Relaxed surfaces of AgAlO2 (P63/mmc)

Miller indices refer to the conventional cell with roughly a = 2.9 Å, c = 12.3 Å. A slab's termination, or an adsorbate's site, needn't be the most stable one. Unless it was free, the lattice is the bulk crystal's, which may come from another functional.

A (10-10) slab (10 Ag, 10 Al and 20 O atoms), relaxed in r2SCAN:
40
Lattice="2.8798 0 0 0 12.2604 0 0 0 26.0385" pbc="T T F"
Ag 0 9.195 7.068
O 0 7.088 7.246
O 0 11.303 7.246
Al 1.44 6.35 8.083
Al 1.44 12.041 8.083
O 0 0.938 8.776
Ag 0 3.065 8.765
O 0 5.193 8.776
Ag 1.44 9.195 9.665
O 1.44 7.091 9.762
O 1.44 11.3 9.762
Al 0 0.024 10.534
Al 0 6.106 10.534
O 1.44 0.968 11.344
Ag 1.44 3.065 11.318
O 1.44 5.162 11.344
O 0 7.075 12.194
Ag 0 9.195 12.187
O 0 11.315 12.194
Al 1.44 0 13.019
Al 1.44 6.13 13.019
O 0 0.945 13.844
O 0 5.185 13.844
Ag 0 3.065 13.851
O 1.44 7.098 14.694
Ag 1.44 9.195 14.72
O 1.44 11.292 14.694
Al 0 6.154 15.504
Al 0 12.236 15.504
O 1.44 0.961 16.276
O 1.44 5.169 16.276
Ag 1.44 3.065 16.373
O 0 7.068 17.263
Ag 0 9.195 17.274
O 0 11.323 17.263
Al 1.44 0.22 17.956
Al 1.44 5.91 17.956
O 0 0.958 18.792
O 0 5.172 18.792
Ag 0 3.065 18.97

A (20-21) slab (18 Ag, 18 Al and 36 O atoms), relaxed in r2SCAN with the first 29 atoms held:
72
Lattice="2.8798 0 0 1.4399 24.6473 0 0 0 26.5991" pbc="T T F"
Al 2.88 11.693 11.032
O 1.44 4.56 11.142
Ag 1.44 20.925 11.135
O 1.44 23.025 11.349
Al 2.88 17.791 11.652
O 1.44 12.558 11.956
O 2.88 6.376 12.162
Ag 1.44 14.658 12.169
Al 2.88 23.89 12.273
Ag 2.88 8.475 12.376
O 1.44 16.758 12.383
O 2.88 10.575 12.589
Al 1.44 5.342 12.893
O 2.88 0.109 13.196
Ag 2.88 2.208 13.41
O 2.88 18.573 13.403
Al 1.44 11.44 13.513
O 2.88 4.308 13.623
Ag 2.88 20.673 13.616
O 2.88 22.772 13.83
Al 1.44 17.539 14.133
O 2.88 12.306 14.437
O 1.44 6.123 14.644
Ag 2.88 14.406 14.65
Al 1.44 23.638 14.754
Ag 1.44 8.223 14.857
O 2.88 16.505 14.864
O 1.44 10.322 15.071
Al 2.88 5.089 15.374
O 2.88 6.976 7.261
Ag 2.88 9.08 7.276
O 2.88 11.152 7.645
Al 1.44 6.15 8.018
Ag 2.88 2.766 8.435
O 2.88 19.111 8.493
Ag 2.88 21.226 8.518
O 2.88 4.943 8.574
Al 1.44 11.783 8.568
O 2.88 23.323 8.858
Al 1.44 18.281 9.242
O 2.88 12.834 9.395
Ag 2.88 14.944 9.622
O 1.44 6.671 9.778
O 2.88 17.066 9.814
Al 1.44 23.949 9.775
Ag 1.44 8.761 9.871
O 1.44 10.834 10.144
Al 2.88 5.608 10.425
O 1.44 0.356 10.63
Ag 1.44 2.448 10.871
O 1.44 18.839 10.992
O 2.88 24.529 15.612
Ag 1.44 1.954 15.932
O 1.44 4.043 16.04
Al 2.88 11.185 16.006
O 1.44 18.322 15.973
Ag 1.44 20.427 16.175
O 1.44 22.543 16.392
Al 2.88 17.111 16.584
O 1.44 12.093 16.885
O 2.88 5.83 17.205
Al 2.88 23.613 17.21
Ag 1.44 14.194 17.276
O 1.44 16.307 17.346
Ag 2.88 7.955 17.368
O 2.88 10.023 17.541
Al 1.44 4.625 17.788
O 1.44 24.263 18.114
Ag 2.88 1.69 18.519
O 2.88 3.797 18.539
Al 1.44 11.133 18.49
O 2.88 11.586 19.364

A (21-30) slab (22 Ag, 22 Al and 44 O atoms), relaxed in r2SCAN:
88
Lattice="7.6192 0 0 0 12.2604 0 0 0 24.4547" pbc="T T F"
Ag 0.613 9.195 7.105
O 0.669 7.015 7.21
O 0.669 11.376 7.21
O 3.57 0.945 7.743
Ag 3.649 3.065 7.686
O 3.57 5.185 7.743
Al 2.08 0.024 7.795
Al 2.08 6.107 7.795
Ag 5.478 9.195 8.047
O 5.525 7.133 8.168
O 5.525 11.257 8.168
Al 7.098 6.367 8.52
Al 7.098 12.023 8.52
O 0.959 0.969 8.825
Ag 1.009 3.065 8.76
O 0.959 5.161 8.825
O 2.727 7.105 9.145
Ag 2.746 9.195 9.057
O 2.727 11.286 9.145
Al 4.385 6.133 9.263
Al 4.385 12.257 9.263
O 5.989 0.945 9.611
Ag 5.94 3.065 9.587
O 5.989 5.185 9.611
Ag 0.025 9.195 10.032
O 0.044 7.109 10.096
O 0.044 11.281 10.096
Al 1.64 0.016 10.434
Al 1.64 6.114 10.434
O 3.259 0.955 10.636
Ag 3.246 3.065 10.614
O 3.259 5.175 10.636
Ag 4.917 9.195 10.945
O 4.901 7.073 10.953
O 4.901 11.317 10.953
Al 6.513 0.005 11.263
Al 6.513 6.125 11.263
O 0.53 0.957 11.613
Ag 0.522 3.065 11.592
O 0.53 5.173 11.613
Ag 2.204 9.195 11.949
O 2.183 7.086 11.952
O 2.183 11.305 11.952
Al 3.81 0 12.227
Al 3.81 6.13 12.227
O 5.436 0.955 12.503
Ag 5.415 3.065 12.505
O 5.436 5.175 12.503
O 7.09 7.088 12.842
O 7.09 11.303 12.842
Ag 7.097 9.195 12.862
Al 1.106 6.135 13.192
Al 1.106 12.255 13.192
O 2.718 0.943 13.501
Ag 2.702 3.065 13.51
O 2.718 5.187 13.501
O 4.36 7.085 13.819
Ag 4.373 9.195 13.841
O 4.36 11.305 13.819
Al 5.98 6.147 14.02
Al 5.98 12.244 14.02
O 7.575 0.979 14.359
Ag 7.594 3.065 14.422
O 7.575 5.151 14.359
O 1.63 7.076 14.844
O 1.63 11.315 14.844
Ag 1.679 9.195 14.867
Al 3.234 0.003 15.192
Al 3.234 6.127 15.192
O 4.892 0.975 15.31
O 4.892 5.156 15.31
Ag 4.873 3.065 15.398
O 6.66 7.1 15.629
O 6.66 11.291 15.629
Ag 6.61 9.195 15.695
Al 0.521 0.237 15.935
Al 0.521 5.893 15.935
O 2.094 1.003 16.286
O 2.094 5.127 16.286
Ag 2.141 3.065 16.407
Al 5.539 6.154 16.66
O 4.049 7.075 16.711
O 4.049 11.315 16.711
Al 5.539 12.237 16.66
Ag 3.97 9.195 16.768
O 6.951 0.885 17.245
O 6.951 5.245 17.245
Ag 7.006 3.065 17.35
